Relaxed point defects in TlLa3O6 (Ia-3)

Each is one defect in a periodic cell, named by the atoms that it adds and removes. Nearby atoms may have rearranged, and its site needn't be the most stable one. Unless it was free, the lattice is the bulk crystal's, which may come from another functional.

One O vacancy (La24O47Tl8, charge +2), loosely relaxed in r2SCAN:
79
Lattice="0 0 -11.2155 0 11.2155 0 11.2155 0 0" pbc="T T T"
La 8.419 0.35 -11.209
La 2.826 10.881 -11.208
La 11.17 8.425 -10.904
La 5.582 2.804 -10.836
O 7.196 4.297 -10.004
O 1.571 6.922 -10.005
O 9.611 9.934 -9.971
O 1.154 3.95 -9.892
O 6.829 7.325 -9.874
O 4.404 9.531 -9.934
O 9.929 1.774 -9.785
O 3.883 1.365 -9.673
O 6.985 1.293 -9.464
O 4.162 4.353 -9.478
O 9.752 6.927 -9.446
O 1.483 9.842 -9.39
Tl 2.608 2.882 -8.567
Tl 2.726 8.323 -8.492
La 5.402 11.005 -8.528
La 10.907 0.003 -8.386
Tl 8.421 2.806 -8.425
La 0.273 5.626 -8.4
La 5.923 5.636 -8.447
Tl 8.446 8.387 -8.413
O 4.134 7.08 -7.444
O 7.134 9.838 -7.401
O 1.537 1.295 -7.336
O 9.814 4.277 -7.34
O 6.818 3.761 -7.051
O 10.015 9.516 -6.967
O 1.735 4.243 -6.919
O 1.209 7.249 -6.933
O 9.675 1.294 -6.792
O 7.221 6.881 -6.846
O 4.259 10.154 -6.727
La 0.038 2.805 -5.923
La 5.656 8.421 -5.898
La 8.397 5.244 -5.628
La 2.781 5.969 -5.613
La 8.486 10.866 -5.594
La 2.785 0.227 -5.537
La 11.19 8.387 -5.251
La 5.708 2.835 -5.168
O 3.85 4.168 -4.353
O 9.477 6.957 -4.38
O 4.455 1.105 -4.256
O 7.441 1.423 -4.294
O 4.36 7.258 -4.289
O 1.729 9.82 -4.32
O 1.361 1.76 -4.166
O 9.949 3.874 -4.242
O 6.933 9.485 -4.211
O 6.908 4.359 -3.957
O 1.394 6.87 -3.859
O 9.879 9.958 -3.876
Tl 8.451 2.773 -2.771
Tl 2.718 2.898 -2.777
La 5.232 5.596 -2.81
La 10.824 5.619 -2.818
Tl 2.796 8.388 -2.781
Tl 8.421 8.413 -2.804
La 0.355 11.21 -2.757
La 5.984 11.212 -2.823
O 6.955 6.845 -1.752
O 4.209 9.981 -1.756
O 9.874 1.227 -1.677
O 1.277 4.398 -1.675
O 6.847 1.722 -1.352
O 4.273 3.837 -1.389
O 9.914 7.345 -1.388
O 9.419 4.215 -1.297
O 3.845 6.993 -1.297
O 1.265 9.566 -1.302
O 7.336 9.85 -1.256
O 1.761 1.411 -1.221
La 11.172 2.816 -0.364
La 5.624 8.401 -0.412
La 2.742 5.288 -0.017
La 8.348 5.958 -0.014

One La vacancy (La23O48Tl8, charge -3), loosely relaxed in r2SCAN:
79
Lattice="0 0 -11.2155 0 11.2155 0 11.2155 0 0" pbc="T T T"
La 2.832 10.833 -11.192
La 8.486 0.363 -11.073
La 5.614 2.778 -10.9
La 11.184 8.479 -10.744
O 3.897 1.366 -9.99
O 9.649 2.235 -9.978
O 7.127 4.346 -10.022
O 1.673 6.897 -10.007
O 9.287 9.684 -10.05
O 1.241 3.929 -9.904
O 4.513 9.568 -9.948
O 6.901 7.353 -9.788
O 6.892 1.224 -9.587
O 9.889 6.754 -9.625
O 1.604 9.762 -9.493
O 4.146 4.264 -9.405
Tl 2.801 2.804 -8.453
Tl 8.374 8.388 -8.459
Tl 8.373 2.829 -8.373
La 0.359 5.609 -8.415
La 5.91 5.609 -8.416
Tl 2.801 8.413 -8.379
La 5.253 11.211 -8.414
O 4.149 6.95 -7.419
O 1.608 1.454 -7.341
O 9.888 4.461 -7.207
O 6.891 9.986 -7.245
O 6.896 3.863 -7.041
O 4.521 1.631 -6.878
O 1.244 7.3 -6.934
O 9.646 8.981 -6.853
O 9.287 1.534 -6.782
O 1.676 4.321 -6.825
O 7.125 6.867 -6.805
O 3.895 9.85 -6.838
La 11.185 2.741 -6.089
La 5.612 8.438 -5.929
La 8.477 10.858 -5.762
La 2.839 0.383 -5.637
La 8.423 5.283 -5.6
La 2.773 5.957 -5.602
La 11.212 8.405 -5.278
La 5.667 2.769 -5.238
O 3.896 4.223 -4.351
O 7.357 1.325 -4.331
O 1.243 1.702 -4.286
O 9.508 6.96 -4.308
O 1.782 9.84 -4.325
O 9.948 3.837 -4.217
O 4.357 7.3 -4.238
O 6.949 9.456 -4.211
O 9.913 10.017 -3.979
O 6.977 4.359 -3.902
O 1.376 6.876 -3.867
O 4.267 1.273 -3.847
La 0.386 0.003 -2.81
Tl 2.807 2.784 -2.82
Tl 8.472 2.762 -2.818
La 5.268 5.607 -2.801
La 10.866 5.609 -2.811
Tl 2.806 8.435 -2.797
Tl 8.473 8.456 -2.796
La 6.044 11.214 -2.806
O 4.267 9.943 -1.761
O 1.375 4.342 -1.748
O 6.977 6.856 -1.708
O 9.913 1.204 -1.648
O 6.947 1.757 -1.402
O 4.35 3.905 -1.374
O 9.948 7.379 -1.401
O 1.777 1.378 -1.288
O 9.513 4.259 -1.312
O 3.888 6.998 -1.267
O 1.238 9.525 -1.33
O 7.358 9.89 -1.28
La 5.666 8.441 -0.377
La 11.211 2.813 -0.338
La 2.778 5.264 -0.012
La 8.421 5.929 -0.016

One La vacancy (La23O48Tl8, charge -2, atomic moments summing to 0.8 μB), loosely relaxed in r2SCAN:
79
Lattice="0 0 -11.2155 0 11.2155 0 11.2155 0 0" pbc="T T T"
La 8.493 0.41 -11.074
La 5.578 2.789 -10.91
La 11.083 8.491 -10.84
O 7.013 4.409 -10.136
O 3.87 1.34 -9.982
O 9.65 2.315 -9.955
O 9.363 9.77 -10.043
O 1.231 4.06 -9.915
O 1.788 7.151 -9.933
O 4.359 9.489 -9.896
O 9.926 6.734 -9.707
O 6.936 7.413 -9.734
O 6.886 1.242 -9.561
O 4.132 4.263 -9.408
O 1.481 9.737 -9.432
Tl 8.369 8.433 -8.488
Tl 2.802 2.822 -8.436
La 5.923 5.588 -8.401
La 0.335 5.652 -8.386
La 5.242 11.2 -8.427
Tl 8.37 2.773 -8.344
Tl 2.88 8.366 -8.331
O 1.615 1.418 -7.375
O 4.212 6.861 -7.342
O 6.887 9.954 -7.274
O 9.921 4.477 -7.199
O 6.931 3.799 -7.084
O 4.514 1.591 -6.888
O 1.707 4.294 -6.869
O 1.296 7.309 -6.931
O 9.651 8.896 -6.893
O 3.856 9.792 -6.874
O 9.343 1.476 -6.789
O 7.061 6.781 -6.7
La 11.2 2.71 -6.116
La 5.622 8.385 -5.908
La 8.498 10.833 -5.778
La 2.84 0.365 -5.637
La 8.422 5.261 -5.594
La 2.785 5.918 -5.589
La 0.006 8.378 -5.281
La 5.674 2.73 -5.24
O 7.348 1.28 -4.381
O 1.242 1.658 -4.336
O 3.844 4.148 -4.285
O 9.533 6.93 -4.345
O 1.86 9.79 -4.255
O 9.938 3.77 -4.196
O 4.367 7.253 -4.242
O 6.999 9.406 -4.174
O 9.952 10.029 -4.033
O 4.303 1.233 -3.878
O 6.95 4.339 -3.917
O 1.347 6.84 -3.912
La 0.363 0.025 -2.825
La 6.064 0.001 -2.8
Tl 2.812 2.789 -2.832
Tl 8.473 2.757 -2.828
La 5.282 5.601 -2.798
La 10.862 5.589 -2.835
Tl 2.818 8.426 -2.8
Tl 8.457 8.444 -2.819
O 1.363 4.404 -1.693
O 6.921 6.868 -1.66
O 4.302 10 -1.688
O 9.945 1.214 -1.608
O 9.887 7.425 -1.474
O 6.977 1.803 -1.435
O 1.847 1.441 -1.344
O 4.327 4.002 -1.312
O 9.531 4.273 -1.304
O 3.821 7.081 -1.316
O 1.207 9.601 -1.298
O 7.335 9.926 -1.212
La 5.665 8.47 -0.358
La 0.007 2.872 -0.324
La 2.783 5.317 -0.01
La 8.392 5.895 -0.033
La 2.832 10.855 -0.025

One Tl vacancy (La24O48Tl7, charge -3), relaxed in r2SCAN:
79
Lattice="0 0 -11.2155 0 11.2155 0 11.2155 0 0" pbc="T T T"
La 8.441 0.365 -11.201
La 8.46 5.962 -11.201
La 5.62 2.866 -10.911
La 0.017 8.434 -10.848
O 4.328 1.104 -10.328
O 0.889 4.319 -10.109
O 9.473 9.827 -9.968
O 10.033 1.649 -9.885
O 7.465 4.238 -9.917
O 4.507 4.719 -9.93
O 1.749 7.068 -9.9
O 6.913 7.357 -9.863
O 4.312 9.364 -9.847
O 1.333 10.027 -9.563
O 7.079 1.318 -9.467
O 9.838 6.92 -9.459
La 5.309 11.205 -8.475
Tl 8.416 2.803 -8.411
La 5.972 5.63 -8.434
Tl 2.808 8.411 -8.412
Tl 8.415 8.41 -8.411
La 10.858 11.191 -8.391
La 0.307 5.615 -8.348
O 9.751 4.288 -7.356
O 6.992 9.9 -7.363
O 4.281 6.793 -7.263
O 1.304 7.457 -6.978
O 9.917 9.465 -6.961
O 1.106 0.888 -6.894
O 9.369 1.367 -6.906
O 6.796 3.957 -6.939
O 7.356 6.993 -6.856
O 3.865 9.752 -6.923
O 4.726 1.284 -6.713
O 1.288 4.503 -6.495
La 5.596 8.384 -5.976
La 11.21 2.743 -5.912
La 2.867 0.305 -5.6
La 8.39 5.24 -5.622
La 2.785 5.968 -5.587
La 8.372 10.859 -5.623
La 0.018 8.455 -5.254
La 5.631 2.782 -5.247
O 3.954 4.278 -4.42
O 9.497 6.983 -4.359
O 7.357 1.352 -4.307
O 1.759 9.833 -4.296
O 9.905 3.851 -4.226
O 4.359 7.352 -4.221
O 6.859 9.496 -4.231
O 1.32 1.75 -4.144
O 6.996 4.359 -3.861
O 1.354 6.909 -3.859
O 9.845 9.968 -3.887
O 4.243 1.299 -3.762
La 0.374 0.014 -2.781
La 5.965 0.018 -2.759
Tl 2.807 2.803 -2.804
Tl 8.415 2.803 -2.804
La 5.242 5.593 -2.826
La 10.865 5.589 -2.849
Tl 2.806 8.41 -2.804
Tl 8.415 8.411 -2.804
O 1.371 4.306 -1.847
O 4.26 9.911 -1.75
O 9.834 1.248 -1.747
O 6.986 6.855 -1.72
O 4.294 3.857 -1.464
O 6.925 1.756 -1.38
O 9.97 7.326 -1.378
O 1.254 9.47 -1.386
O 9.473 4.254 -1.301
O 3.853 6.988 -1.311
O 1.661 1.329 -1.187
O 7.331 9.839 -1.249
La 11.199 2.824 -0.36
La 5.596 8.365 -0.355
La 2.744 5.298 -0.008
La 2.832 10.854 -0.022

One interstitial O atom (La24O49Tl8, charge -2), loosely relaxed in r2SCAN:
81
Lattice="0 0 -11.2155 0 11.2155 0 11.2155 0 0" pbc="T T T"
La 8.419 5.965 -11.197
La 2.682 10.864 -11.162
La 5.607 2.757 -10.872
La 11.166 8.532 -10.865
O 3.834 1.344 -9.95
O 7.229 4.277 -9.987
O 1.653 6.945 -10.015
O 1.273 3.827 -9.868
O 6.81 7.285 -9.859
O 9.78 1.968 -9.776
O 4.324 9.512 -9.849
O 9.249 9.775 -9.779
O 6.946 1.197 -9.562
O 4.217 4.333 -9.478
O 9.855 6.888 -9.518
O 1.441 9.78 -9.245
La 10.868 0.052 -8.533
La 0.344 5.601 -8.456
La 5.928 5.611 -8.455
Tl 2.795 2.792 -8.421
Tl 8.353 2.836 -8.404
Tl 2.811 8.35 -8.377
Tl 8.38 8.404 -8.353
La 5.249 11.197 -8.417
O 1.346 1.264 -7.38
O 9.862 4.406 -7.287
O 4.205 6.896 -7.337
O 6.936 9.987 -7.224
O 4.332 1.737 -7.002
O 6.898 3.874 -7.013
O 9.519 1.365 -6.888
O 1.74 4.213 -6.88
O 7.343 7.01 -6.9
O 1.228 7.225 -6.937
O 10.016 9.564 -6.949
O 3.931 9.856 -6.806
La 11.2 2.801 -5.965
La 5.606 8.451 -5.925
La 2.76 0.337 -5.608
La 8.458 5.286 -5.614
La 2.762 5.926 -5.6
La 8.457 10.873 -5.605
La 5.614 2.758 -5.288
La 0.015 8.417 -5.252
O 7.288 1.355 -4.406
O 1.201 1.65 -4.267
O 9.989 3.987 -4.275
O 3.877 4.202 -4.314
O 9.478 7 -4.334
O 1.698 9.847 -4.326
O 4.319 7.338 -4.201
O 6.885 9.475 -4.212
O 4.282 1.225 -3.99
O 7.014 4.317 -3.877
O 1.355 6.809 -3.929
O 9.871 9.949 -3.832
Tl 2.837 2.807 -2.862
La 5.969 0.014 -2.798
Tl 8.408 2.861 -2.836
La 5.291 5.601 -2.758
La 10.874 5.612 -2.757
Tl 2.865 8.377 -2.81
Tl 8.422 8.421 -2.793
La 0.35 11.161 -2.681
O 9.777 1.432 -1.967
O 1.363 4.324 -1.697
O 7.002 6.88 -1.736
O 4.271 10.015 -1.651
O 1.968 1.436 -1.435
O 6.894 1.7 -1.365
O 4.407 3.926 -1.356
O 1.438 9.244 -1.438
O 9.945 7.386 -1.345
O 7.384 9.869 -1.264
O 9.566 4.268 -1.198
O 3.99 6.935 -1.227
La 0.053 2.68 -0.349
La 5.611 8.456 -0.342
La 8.536 0.348 -0.051
La 2.8 5.249 -0.017
O 0 11.214 0.001

One interstitial O atom (La24O49Tl8, charge -1, atomic moments summing to 0.9 μB), loosely relaxed in r2SCAN:
81
Lattice="0 0 -11.2155 0 11.2155 0 11.2155 0 0" pbc="T T T"
La 8.401 5.951 -11.209
La 2.73 10.877 -11.202
La 5.603 2.769 -10.876
La 11.168 8.476 -10.869
O 3.841 1.345 -9.957
O 7.227 4.269 -9.993
O 1.703 6.99 -9.978
O 1.272 3.851 -9.852
O 6.813 7.266 -9.869
O 9.769 1.978 -9.752
O 4.274 9.476 -9.827
O 9.25 9.745 -9.768
O 6.917 1.17 -9.603
O 9.888 6.839 -9.568
O 4.218 4.319 -9.47
O 1.355 9.884 -9.43
La 10.832 0.07 -8.484
La 5.927 5.605 -8.451
Tl 2.797 2.793 -8.414
Tl 8.359 2.852 -8.395
La 0.346 5.595 -8.437
Tl 2.803 8.373 -8.408
Tl 8.374 8.395 -8.359
La 5.239 11.21 -8.418
O 1.341 1.268 -7.379
O 4.26 6.861 -7.293
O 9.887 4.438 -7.224
O 6.906 10.012 -7.204
O 4.339 1.736 -6.998
O 6.924 3.844 -7.027
O 1.284 7.309 -6.994
O 9.52 1.372 -6.859
O 1.738 4.22 -6.872
O 7.376 7.036 -6.924
O 10.021 9.597 -6.936
O 3.871 9.822 -6.861
La 11.199 2.801 -5.949
La 5.593 8.456 -5.944
La 2.768 0.338 -5.619
La 8.437 5.287 -5.591
La 2.781 5.925 -5.622
La 8.45 10.875 -5.595
La 5.624 2.757 -5.269
La 0.018 8.411 -5.264
O 7.347 1.392 -4.353
O 1.698 9.84 -4.355
O 1.197 1.614 -4.278
O 3.841 4.176 -4.29
O 9.479 6.993 -4.342
O 9.933 3.903 -4.218
O 4.293 7.368 -4.186
O 6.878 9.478 -4.216
O 4.312 1.2 -4.009
O 1.33 6.773 -3.989
O 6.958 4.351 -3.92
O 9.877 9.945 -3.835
Tl 2.843 2.818 -2.855
La 5.979 0.003 -2.797
Tl 8.415 2.84 -2.806
La 5.29 5.606 -2.763
La 10.87 5.617 -2.775
Tl 2.858 8.36 -2.819
Tl 8.421 8.42 -2.8
La 0.387 11.143 -2.73
O 9.864 1.328 -1.784
O 7 6.893 -1.745
O 1.33 4.373 -1.646
O 4.303 10.043 -1.61
O 1.451 9.234 -1.461
O 1.968 1.467 -1.447
O 6.945 1.738 -1.387
O 9.946 7.362 -1.361
O 4.406 3.945 -1.345
O 7.378 9.868 -1.258
O 9.515 4.222 -1.235
O 3.992 6.943 -1.221
La 0.051 2.736 -0.344
La 5.615 8.443 -0.338
O 0.001 -0.001 0
La 8.489 0.335 -0.013
La 2.817 5.261 -0.005

One interstitial La atom (La25O48Tl8, charge +3), loosely relaxed in r2SCAN:
81
Lattice="0 0 -11.2155 0 11.2155 0 11.2155 0 0" pbc="T T T"
La 5.632 2.769 -10.917
La 11.181 8.406 -10.929
O 3.991 1.229 -10.099
O 1.124 3.995 -9.988
O 1.718 7.014 -9.965
O 6.957 7.393 -9.978
O 9.443 9.784 -9.972
O 10.051 1.647 -9.894
O 7.398 4.191 -9.947
O 4.305 9.384 -9.843
O 9.866 6.834 -9.583
O 1.314 10.075 -9.584
O 6.999 1.249 -9.498
O 4.152 4.201 -9.42
La 2.361 2.363 -8.856
La 6.151 5.734 -8.586
Tl 8.478 2.745 -8.519
Tl 8.427 8.398 -8.468
Tl 2.66 8.523 -8.483
La 5.277 11.149 -8.464
La 0.307 5.634 -8.447
La 10.742 11.117 -8.407
O 9.769 4.305 -7.368
O 6.9 9.892 -7.354
O 1.228 1.121 -7.224
O 4.211 1.796 -7.062
Tl 4.11 4.089 -7.109
O 4.354 6.413 -7.131
O 1.798 4.15 -7.013
O 7.396 6.98 -6.991
O 1.29 7.397 -7.02
O 9.875 9.433 -6.989
O 9.37 1.375 -6.905
O 6.5 4.016 -6.906
O 3.841 9.755 -6.921
La 5.574 8.324 -6.005
La 11.149 2.756 -5.944
La 2.773 0.306 -5.581
La 8.341 5.215 -5.637
La 8.344 10.785 -5.637
La 2.629 6.124 -5.465
La 11.115 8.431 -5.253
La 5.761 2.63 -5.065
O 4.03 4.294 -4.718
O 9.413 6.919 -4.4
O 1.641 9.867 -4.383
O 7.412 1.232 -4.253
O 9.907 3.863 -4.308
O 6.814 9.403 -4.304
O 1.259 1.729 -4.217
O 4.225 7.387 -4.232
O 9.792 9.922 -3.902
O 4.209 1.265 -3.825
O 6.985 4.236 -3.826
O 1.242 6.961 -3.815
La 5.215 5.581 -2.877
La 10.798 5.583 -2.868
Tl 8.365 8.363 -2.853
Tl 8.407 2.749 -2.79
Tl 2.753 8.425 -2.815
La 5.968 11.104 -2.788
La 0.295 11.189 -2.818
Tl 2.753 2.7 -2.74
O 9.79 1.241 -1.768
O 1.376 4.316 -1.828
O 6.921 6.816 -1.803
O 4.232 9.865 -1.783
O 4.303 3.847 -1.452
O 6.84 1.643 -1.358
O 9.925 7.317 -1.427
O 1.245 9.447 -1.438
O 9.44 4.225 -1.347
O 3.871 6.906 -1.307
O 7.323 9.789 -1.294
O 1.652 1.326 -1.175
La 11.117 2.808 -0.466
La 5.584 8.347 -0.419
La 2.759 5.279 -0.063
La 8.433 5.959 -0.11
La 2.812 10.758 -0.116
La 8.404 0.295 -0.032

One interstitial Tl atom (La24O48Tl9, charge +3), loosely relaxed in r2SCAN:
81
Lattice="0 0 -11.2155 0 11.2155 0 11.2155 0 0" pbc="T T T"
La 8.402 5.916 -11.165
La 2.805 10.877 -11.169
La 5.601 2.789 -10.884
La 11.212 8.391 -10.927
O 10.397 1.376 -10.09
O 0.838 4.144 -10.058
O 3.944 1.359 -9.891
O 7.254 4.219 -9.882
O 1.712 6.98 -9.943
O 9.488 9.797 -9.936
O 6.851 7.311 -9.83
O 4.359 9.491 -9.828
O 9.802 6.926 -9.454
O 1.416 9.845 -9.45
O 7.098 1.252 -9.449
O 4.106 4.325 -9.442
Tl 11.176 2.772 -8.67
La 5.89 5.665 -8.405
La 0.343 5.887 -8.361
Tl 2.871 8.412 -8.397
Tl 8.336 8.38 -8.399
La 10.877 10.882 -8.362
La 5.308 11.135 -8.397
Tl 3.114 2.806 -8.233
Tl 8.057 2.775 -8.221
O 1.353 1.409 -7.529
O 9.841 4.174 -7.526
O 4.195 6.885 -7.303
O 7.006 9.92 -7.291
O 9.585 1.398 -7.006
O 1.623 4.192 -6.967
O 4.439 1.639 -6.899
O 6.75 3.954 -6.895
O 7.279 6.939 -6.854
O 1.313 7.415 -6.902
O 9.887 9.372 -6.901
O 3.93 9.861 -6.848
La 5.604 8.401 -5.901
La 0.006 2.796 -5.67
La 2.834 0.3 -5.581
La 8.371 5.283 -5.581
La 2.788 5.954 -5.56
La 8.42 10.847 -5.566
La 11.21 8.394 -5.187
La 5.598 2.793 -5.149
O 7.366 1.388 -4.323
O 1.251 1.588 -4.256
O 9.959 3.989 -4.254
O 3.836 4.195 -4.307
O 9.438 6.974 -4.329
O 1.764 9.819 -4.334
O 4.327 7.294 -4.218
O 6.884 9.505 -4.223
O 4.235 1.214 -3.883
O 6.976 4.368 -3.881
O 1.361 6.861 -3.873
O 9.845 9.934 -3.879
Tl 2.889 2.773 -2.779
Tl 8.321 2.807 -2.783
La 5.253 5.616 -2.758
La 10.827 5.683 -2.796
Tl 2.837 8.401 -2.773
Tl 8.371 8.396 -2.775
La 0.378 11.109 -2.802
La 5.959 11.184 -2.762
O 9.807 1.236 -1.857
O 1.395 4.352 -1.833
O 6.968 6.854 -1.673
O 4.241 9.949 -1.68
O 1.827 1.364 -1.365
O 6.853 1.67 -1.314
O 4.361 3.911 -1.312
O 9.386 4.215 -1.349
O 9.912 7.326 -1.343
O 1.294 9.47 -1.342
O 3.862 6.959 -1.235
O 7.351 9.838 -1.24
La 11.214 2.786 -0.723
La 5.602 8.402 -0.334
La 8.478 0.31 -0.033
La 2.729 5.265 -0.029

One interstitial Tl atom (La24O48Tl9, charge +1), relaxed in r2SCAN:
81
Lattice="0 0 -11.2155 0 11.2155 0 11.2155 0 0" pbc="T T T"
La 5.658 2.793 -10.946
La 11.204 8.425 -10.889
O 4.217 1.12 -10.278
O 0.945 4.212 -10.089
O 9.432 9.788 -9.973
O 10.071 1.634 -9.89
O 7.388 4.232 -9.939
O 1.737 7.047 -9.934
O 6.905 7.347 -9.89
O 4.322 9.374 -9.847
O 1.324 10.081 -9.584
O 7.047 1.286 -9.477
O 4.247 4.366 -9.527
O 9.831 6.889 -9.513
Tl 1.861 1.836 -9.356
La 5.283 11.16 -8.503
Tl 8.412 2.791 -8.428
La 0.271 5.66 -8.425
La 6.061 5.676 -8.435
Tl 2.79 8.41 -8.426
Tl 8.38 8.396 -8.434
La 10.719 11.084 -8.37
Tl 3.498 3.505 -7.721
O 6.941 9.931 -7.352
O 9.814 4.298 -7.335
O 4.268 6.732 -7.277
O 1.122 0.931 -6.997
O 4.362 1.693 -6.98
O 6.737 3.941 -6.952
O 1.282 7.391 -6.986
O 9.845 9.396 -6.957
O 9.379 1.367 -6.893
O 1.691 4.243 -6.851
O 7.348 6.981 -6.888
O 3.888 9.811 -6.914
La 5.601 8.389 -5.977
La 11.163 2.712 -5.938
La 2.798 0.268 -5.559
La 8.391 5.237 -5.618
La 8.363 10.824 -5.597
La 2.785 6.056 -5.541
La 11.183 8.433 -5.251
La 5.674 2.782 -5.161
O 3.936 4.263 -4.479
O 9.469 6.964 -4.368
O 7.344 1.325 -4.318
O 9.931 3.857 -4.274
O 6.853 9.467 -4.251
O 1.712 9.826 -4.328
O 1.291 1.742 -4.171
O 4.331 7.344 -4.234
O 6.981 4.327 -3.871
O 1.327 6.899 -3.872
O 9.834 9.951 -3.889
O 4.24 1.274 -3.831
La 10.828 5.612 -2.856
Tl 2.794 2.787 -2.805
Tl 8.399 2.78 -2.838
La 5.24 5.595 -2.825
Tl 2.785 8.376 -2.819
Tl 8.405 8.398 -2.817
La 0.335 11.204 -2.791
La 5.968 11.182 -2.785
O 9.795 1.242 -1.782
O 1.365 4.322 -1.833
O 4.266 9.84 -1.819
O 6.965 6.845 -1.746
O 6.894 1.71 -1.389
O 4.299 3.877 -1.406
O 9.404 4.255 -1.369
O 9.95 7.326 -1.389
O 1.247 9.431 -1.429
O 3.868 6.941 -1.283
O 7.335 9.827 -1.27
O 1.647 1.325 -1.146
La 11.093 2.84 -0.487
La 5.624 8.359 -0.391
La 2.713 5.279 -0.055
La 2.85 10.719 -0.135
La 8.429 0.33 -0.013
La 8.436 5.962 -0.036

One interstitial Tl atom (La24O48Tl9, charge +2, atomic moments summing to 0.8 μB), loosely relaxed in r2SCAN:
81
Lattice="0 0 -11.2155 0 11.2155 0 11.2155 0 0" pbc="T T T"
La 5.649 2.793 -10.921
La 11.195 8.41 -10.895
O 4.003 1.24 -10.111
O 1.126 3.992 -9.965
O 1.716 6.992 -9.961
O 9.425 9.78 -9.966
O 10.056 1.628 -9.898
O 7.378 4.207 -9.945
O 6.915 7.353 -9.883
O 4.316 9.399 -9.849
O 1.317 10.069 -9.593
O 6.993 1.254 -9.501
O 4.272 4.385 -9.515
O 9.861 6.851 -9.53
Tl 1.842 1.819 -9.381
La 5.269 11.145 -8.463
Tl 8.387 2.785 -8.417
La 0.298 5.644 -8.422
La 6.069 5.683 -8.433
Tl 2.805 8.381 -8.431
Tl 8.39 8.387 -8.427
La 10.706 11.077 -8.391
Tl 3.492 3.5 -7.725
O 9.829 4.317 -7.34
O 4.263 6.76 -7.291
O 6.932 9.94 -7.336
O 1.246 1.114 -7.216
O 4.383 1.707 -6.956
O 6.767 3.926 -6.956
O 1.276 7.376 -7.009
O 9.854 9.408 -6.955
O 9.403 1.367 -6.901
O 7.352 6.99 -6.882
O 3.878 9.826 -6.898
O 1.704 4.266 -6.825
La 5.605 8.401 -5.965
La 11.146 2.752 -5.948
La 2.796 0.296 -5.572
La 8.402 5.249 -5.612
La 8.361 10.829 -5.597
La 2.785 6.064 -5.53
La 11.182 8.416 -5.258
La 5.685 2.786 -5.152
O 3.923 4.258 -4.45
O 9.47 6.967 -4.357
O 1.689 9.853 -4.367
O 7.352 1.333 -4.308
O 9.939 3.875 -4.28
O 1.259 1.718 -4.225
O 4.334 7.35 -4.224
O 6.86 9.468 -4.247
O 6.991 4.334 -3.865
O 1.332 6.909 -3.863
O 9.835 9.943 -3.897
O 4.215 1.269 -3.845
La 10.831 5.616 -2.853
Tl 2.787 2.797 -2.83
Tl 8.391 2.787 -2.828
La 5.251 5.602 -2.813
Tl 2.79 8.385 -2.829
Tl 8.403 8.399 -2.815
La 0.325 11.192 -2.811
La 5.962 11.181 -2.8
O 9.788 1.248 -1.79
O 1.364 4.315 -1.808
O 4.267 9.847 -1.811
O 6.97 6.853 -1.744
O 6.86 1.691 -1.365
O 4.318 3.87 -1.391
O 9.413 4.258 -1.36
O 9.945 7.32 -1.384
O 1.252 9.423 -1.439
O 3.884 6.931 -1.273
O 7.326 9.829 -1.275
O 1.639 1.318 -1.163
La 11.083 2.821 -0.505
La 5.623 8.358 -0.388
La 2.755 5.266 -0.071
La 2.829 10.703 -0.146
La 8.412 0.321 -0.025
La 8.422 5.956 -0.034

O in place of one La atom (La23O49Tl8, charge +1), loosely relaxed in r2SCAN:
80
Lattice="0 0 -11.2155 0 11.2155 0 11.2155 0 0" pbc="T T T"
La 8.464 0.486 -11.163
La 2.845 10.854 -11.187
La 5.575 2.758 -10.903
La 0.026 8.464 -10.828
O 1.402 6.834 -10.198
O 9.654 2.201 -10.001
O 7.13 4.296 -10.004
O 3.96 1.297 -9.949
O 1.226 3.942 -9.875
O 6.706 7.196 -9.872
O 4.476 9.514 -9.877
O 6.928 1.206 -9.606
O 1.637 9.682 -9.47
O 4.104 4.217 -9.393
O 9.652 7.047 -9.407
O 9.661 10.081 -9.443
Tl 2.789 2.783 -8.459
Tl 8.372 2.864 -8.421
La 5.852 5.52 -8.401
La 0.305 5.613 -8.423
Tl 8.138 8.163 -8.396
La 5.328 11.195 -8.418
Tl 2.879 8.441 -8.342
O 10.293 10.526 -8.297
O 4.12 6.949 -7.412
O 7.161 9.774 -7.395
O 1.633 1.463 -7.338
O 9.847 4.425 -7.274
O 10.18 9.597 -7.301
O 6.921 3.848 -7.014
O 1.206 7.341 -6.983
O 4.563 1.587 -6.888
O 9.27 1.538 -6.805
O 1.581 4.35 -6.846
O 7.148 6.838 -6.796
O 4.049 9.867 -6.788
La 11.208 2.74 -6.073
La 5.599 8.395 -5.852
La 8.453 10.963 -5.651
La 2.888 0.381 -5.631
La 8.43 5.237 -5.58
La 2.744 5.921 -5.597
La 5.661 2.779 -5.24
La 0.112 8.442 -5.217
O 3.892 4.22 -4.385
O 7.374 1.337 -4.32
O 1.291 1.729 -4.279
O 9.48 7.085 -4.342
O 1.85 9.804 -4.287
O 9.989 3.886 -4.246
O 4.339 7.282 -4.236
O 6.954 9.512 -4.225
O 9.999 10.099 -4.147
O 7.014 4.319 -3.852
O 1.337 6.896 -3.928
O 4.301 1.267 -3.85
La 6.032 0.012 -2.781
La 0.399 0.055 -2.824
Tl 2.811 2.786 -2.826
Tl 8.489 2.818 -2.81
La 5.252 5.576 -2.809
La 10.867 5.627 -2.79
Tl 2.837 8.442 -2.764
Tl 8.444 8.418 -2.792
O 1.366 4.361 -1.756
O 9.884 1.262 -1.715
O 6.952 6.833 -1.707
O 4.3 9.989 -1.709
O 6.956 1.725 -1.361
O 4.323 3.886 -1.388
O 1.78 1.384 -1.27
O 9.499 4.282 -1.294
O 3.844 7.017 -1.29
O 9.941 7.372 -1.331
O 1.232 9.544 -1.335
O 7.52 9.819 -1.22
La 5.627 8.417 -0.384
La 0.024 2.83 -0.333
La 2.742 5.252 -0.033
La 8.352 5.916 -0.032
